Relaxed surfaces of Fe5Si3 (Pbam)

Miller indices refer to the conventional cell with roughly a = 4.8 Å, b = 9.4 Å, c = 3.9 Å. A slab's termination, or an adsorbate's site, needn't be the most stable one. Unless it was free, the lattice is the bulk crystal's, which may come from another functional.

A (041) slab (60 Fe and 36 Si atoms), relaxed in r2SCAN with the first 32 atoms held:
96
Lattice="4.9026 0 0 0 18.2849 0 0 0 24.3837" pbc="T T F"
Fe 3.36 4.289 11.079
Si 4.02 8.816 11.09
Fe 3.994 13.431 11.079
Si 3.334 17.959 11.09
Fe 2.083 1.874 11.187
Fe 4.534 1.889 11.192
Fe 0 6.453 11.19
Si 2.451 6.453 11.19
Fe 0.369 11.016 11.187
Fe 2.82 11.032 11.192
Si 0 15.595 11.19
Fe 2.451 15.595 11.19
Si 0.883 4.089 11.289
Fe 1.543 8.616 11.3
Si 1.568 13.231 11.289
Fe 0.909 17.759 11.3
Si 3.334 2.9 13.095
Fe 3.36 7.515 13.083
Si 4.02 12.043 13.095
Fe 3.994 16.658 13.083
Si 0 0.537 13.194
Fe 2.451 0.537 13.194
Fe 2.083 5.1 13.192
Fe 4.534 5.116 13.196
Fe 0 9.679 13.194
Si 2.451 9.679 13.194
Fe 0.369 14.242 13.192
Fe 2.82 14.258 13.196
Fe 0.909 2.7 13.305
Si 0.883 7.315 13.294
Fe 1.543 11.843 13.305
Si 1.568 16.458 13.294
Si 2.893 0.087 7.038
Si 4.46 9.229 7.038
Si 4.111 2.338 7.069
Si 1.634 6.595 7.072
Fe 4.076 6.926 7.077
Fe 2.018 9.04 7.149
Si 3.243 11.48 7.069
Si 0.818 15.738 7.072
Fe 3.278 16.068 7.077
Fe 0.433 18.183 7.149
Fe 0.45 4.496 7.167
Fe 2.001 13.639 7.167
Fe 1.634 2.102 7.295
Fe 2.901 4.538 7.327
Fe 0.817 11.245 7.295
Fe 4.453 13.68 7.327
Fe 3.452 1.03 9.092
Si 4.091 5.575 9.104
Fe 0.39 7.776 9.077
Fe 2.829 7.799 9.08
Fe 3.902 10.173 9.092
Si 3.263 14.717 9.104
Fe 2.062 16.919 9.077
Fe 4.525 16.941 9.08
Fe 0.079 3.212 9.194
Si 2.52 3.161 9.211
Si 4.834 12.303 9.211
Fe 2.372 12.355 9.194
Si 0.936 0.846 9.336
Fe 1.604 5.379 9.276
Si 1.515 9.989 9.336
Fe 0.848 14.521 9.276
Si 3.388 6.144 15.048
Si 3.966 15.286 15.048
Fe 4.054 1.61 15.107
Fe 3.3 10.752 15.107
Si 0.068 3.827 15.172
Fe 2.529 3.777 15.19
Fe 4.825 12.919 15.19
Si 2.383 12.97 15.172
Si 1.638 1.414 15.28
Fe 1.002 5.958 15.292
Fe 2.075 8.332 15.304
Fe 4.515 8.355 15.307
Si 0.813 10.556 15.28
Fe 1.449 15.1 15.292
Fe 0.377 17.474 15.304
Fe 2.839 17.497 15.307
Fe 0.448 2.451 17.058
Fe 4.082 4.887 17.085
Fe 2.003 11.593 17.058
Fe 3.272 14.029 17.085
Fe 2.9 2.492 17.217
Fe 2.881 7.09 17.237
Fe 4.454 11.634 17.217
Fe 4.473 16.233 17.237
Fe 1.623 0.062 17.307
Si 4.083 0.393 17.312
Si 1.657 4.651 17.315
Si 0.439 6.902 17.345
Fe 0.828 9.205 17.307
Si 3.271 9.535 17.312
Si 0.794 13.793 17.315
Si 2.013 16.044 17.345

A (010) slab (40 Fe and 24 Si atoms), relaxed in r2SCAN with the first 36 atoms held:
64
Lattice="4.9026 0 0 0 7.5966 0 0 0 33.4391" pbc="T T F"
Fe 0 0 11.895
Si 2.451 0 11.895
Fe 0 3.798 11.895
Si 2.451 3.798 11.895
Fe 3.36 1.902 12.943
Fe 3.36 5.7 12.943
Si 0.883 1.843 13.227
Si 0.883 5.641 13.227
Fe 2.083 3.706 14.309
Fe 4.534 3.722 14.305
Fe 2.083 7.504 14.309
Fe 4.534 7.52 14.305
Si 3.334 1.786 15.388
Si 3.334 5.584 15.388
Fe 0.909 1.727 15.672
Fe 0.909 5.525 15.672
Si 0 3.629 16.72
Fe 2.451 3.629 16.72
Si 0 7.428 16.72
Fe 2.451 7.428 16.72
Fe 3.994 1.733 17.767
Fe 3.994 5.531 17.767
Si 1.568 1.674 18.051
Si 1.568 5.472 18.051
Fe 0.369 3.537 19.134
Fe 2.82 3.552 19.13
Fe 0.369 7.335 19.134
Fe 2.82 7.351 19.13
Si 4.02 1.617 20.212
Si 4.02 5.415 20.212
Fe 1.543 1.558 20.496
Fe 1.543 5.356 20.496
Fe 0 3.46 21.544
Si 2.451 3.46 21.544
Fe 0 7.258 21.544
Si 2.451 7.258 21.544
Si 4.805 4.095 7.039
Fe 2.352 3.867 7.187
Fe 3.907 2.047 8.095
Fe 3.826 5.911 8.183
Si 1.404 5.816 8.286
Si 1.472 1.915 8.369
Fe 0.252 0.08 9.389
Fe 2.687 0.099 9.427
Fe 0.279 3.833 9.455
Fe 2.733 3.874 9.504
Si 3.995 1.916 10.585
Si 3.992 5.774 10.573
Fe 1.518 5.689 10.809
Fe 1.524 1.892 10.852
Fe 3.379 1.568 22.587
Fe 3.385 5.367 22.63
Si 0.908 1.544 22.855
Si 0.911 5.283 22.866
Fe 2.17 7.183 23.935
Fe 2.216 3.361 24.013
Fe 4.651 3.38 24.05
Fe 4.624 7.224 23.984
Si 3.431 1.545 25.07
Si 3.499 5.241 25.153
Fe 0.996 1.413 25.344
Fe 1.076 5.146 25.256
Fe 2.55 7.19 26.252
Si 0.098 6.962 26.4

A (201) slab (60 Fe and 36 Si atoms), relaxed in r2SCAN with the first 32 atoms held:
96
Lattice="9.0412 0 0 -0.2841 9.6513 0 0 0 25.0641" pbc="T T F"
Si 1.603 1.181 11.209
Fe 3.86 2.26 11.197
Fe 8.367 2.265 11.189
Si 6.076 3.342 11.22
Fe 1.491 3.627 11.215
Fe 6.159 0.896 11.258
Si 3.582 4.669 11.502
Fe 8.103 4.669 11.502
Fe 3.44 9.495 11.502
Si 7.961 9.495 11.502
Fe 1.006 8.442 11.747
Fe 5.673 5.712 11.79
Si 1.089 5.996 11.785
Fe 3.305 7.078 11.808
Fe 7.838 7.074 11.816
Si 5.562 8.157 11.795
Fe 2.517 2.225 13.248
Fe 0.309 0.857 13.317
Si 4.794 1.142 13.269
Fe 7.051 2.221 13.256
Si 0.226 3.303 13.279
Fe 4.683 3.587 13.274
Fe 2.253 4.63 13.562
Si 6.774 4.63 13.562
Si 2.111 9.456 13.562
Fe 6.632 9.456 13.562
Fe 8.865 5.673 13.849
Si 4.28 5.957 13.844
Fe 4.197 8.403 13.806
Fe 1.989 7.035 13.876
Fe 6.496 7.039 13.867
Si 8.753 8.118 13.855
Si 8.771 3.366 6.976
Si 4.355 1.151 7.06
Fe 1.996 2.281 7.088
Fe 6.565 2.383 7.139
Fe 4.088 3.591 7.092
Si 6.233 4.719 7.096
Fe 8.842 0.912 7.23
Si 1.662 9.54 7.222
Fe 1.741 4.657 7.411
Si 3.74 6.05 7.541
Si 8.18 8.159 7.501
Fe 6.155 9.497 7.544
Fe 5.968 7.014 7.63
Fe 8.374 5.801 7.663
Fe 1.515 7.152 7.675
Fe 3.689 8.462 7.669
Fe 0.681 2.329 9.148
Fe 5.166 2.284 9.147
Fe 7.333 3.682 9.14
Fe 2.951 0.948 9.179
Si 7.469 1.261 9.197
Si 2.902 3.393 9.213
Si 0.408 4.716 9.427
Fe 4.944 4.706 9.361
Fe 0.249 9.534 9.371
Si 4.733 9.538 9.486
Si 6.949 6.029 9.722
Fe 0.11 7.106 9.687
Fe 4.68 7.097 9.712
Si 2.363 8.203 9.746
Fe 6.849 8.491 9.663
Fe 2.488 5.773 9.775
Si 7.993 1.096 15.318
Si 3.407 3.27 15.342
Fe 7.868 3.526 15.289
Fe 3.507 0.808 15.401
Fe 1.205 2.194 15.377
Fe 5.675 2.203 15.352
Si 0.906 4.583 15.637
Si 5.339 9.412 15.578
Fe 5.411 4.593 15.704
Fe 0.781 9.417 15.693
Fe 3.023 5.617 15.923
Si 7.454 5.906 15.851
Fe 0.634 6.97 15.916
Fe 5.19 7.015 15.917
Si 2.887 8.039 15.867
Fe 7.405 8.351 15.885
Fe 6.667 0.837 17.395
Fe 8.841 2.147 17.39
Fe 4.389 2.286 17.434
Fe 1.982 3.498 17.401
Si 6.617 3.249 17.523
Fe 3.917 9.454 17.52
Si 2.177 1.14 17.562
Fe 8.615 4.642 17.653
Fe 1.514 8.388 17.835
Si 8.409 9.41 17.842
Fe 3.791 6.917 17.925
Si 4.122 4.581 17.968
Fe 6.268 5.708 17.972
Fe 8.36 7.018 17.976
Si 6.001 8.149 18.004
Si 1.586 5.933 18.088

A (001) slab (40 Fe and 24 Si atoms, net moment 3.6 μB), relaxed in r2SCAN with the first 32 atoms held:
64
Lattice="4.9026 0 0 0 9.6555 0 0 0 27.4732" pbc="T T F"
Fe 0 0.133 10.874
Si 2.451 0.133 10.874
Fe 0.369 2.544 10.866
Fe 2.82 2.549 10.881
Si 0 4.961 10.874
Fe 2.451 4.961 10.874
Fe 2.083 7.372 10.866
Fe 4.534 7.377 10.881
Fe 1.543 1.247 12.732
Fe 0.909 6.074 12.732
Si 4.02 1.533 12.781
Si 1.568 3.694 12.762
Fe 3.994 3.98 12.811
Si 3.334 6.36 12.781
Si 0.883 8.522 12.762
Fe 3.36 8.808 12.811
Fe 0 0.266 14.67
Si 2.451 0.266 14.67
Fe 0.369 2.677 14.662
Fe 2.82 2.682 14.677
Si 0 5.094 14.67
Fe 2.451 5.094 14.67
Fe 2.083 7.505 14.662
Fe 4.534 7.51 14.677
Fe 1.543 1.38 16.528
Fe 0.909 6.207 16.528
Si 4.02 1.666 16.577
Si 1.568 3.827 16.558
Fe 3.994 4.113 16.607
Si 3.334 6.493 16.577
Si 0.883 8.655 16.558
Fe 3.36 8.941 16.607
Si 2.841 0.003 6.852
Si 4.513 4.831 6.852
Fe 3.016 2.507 7.036
Fe 4.338 7.335 7.036
Fe 0.372 0.105 7.069
Fe 2.079 4.933 7.069
Fe 0.573 2.608 7.206
Fe 1.879 7.436 7.206
Fe 1.621 1.123 8.894
Si 4.098 1.436 8.924
Fe 0.83 5.951 8.894
Si 3.256 6.264 8.924
Si 1.601 3.592 9.047
Fe 3.96 3.914 9.037
Si 0.851 8.42 9.047
Fe 3.394 8.741 9.037
Fe 4.859 0.398 18.425
Fe 2.495 5.226 18.425
Si 2.393 0.416 18.52
Fe 0.43 2.794 18.459
Fe 2.877 2.803 18.497
Si 0.059 5.244 18.52
Fe 2.021 7.621 18.459
Fe 4.477 7.631 18.497
Si 4.08 1.553 20.43
Fe 1.623 1.727 20.397
Fe 4.086 4.051 20.401
Si 1.644 4.183 20.404
Si 3.274 6.381 20.43
Fe 0.829 6.555 20.397
Fe 3.268 8.879 20.401
Si 0.808 9.011 20.404
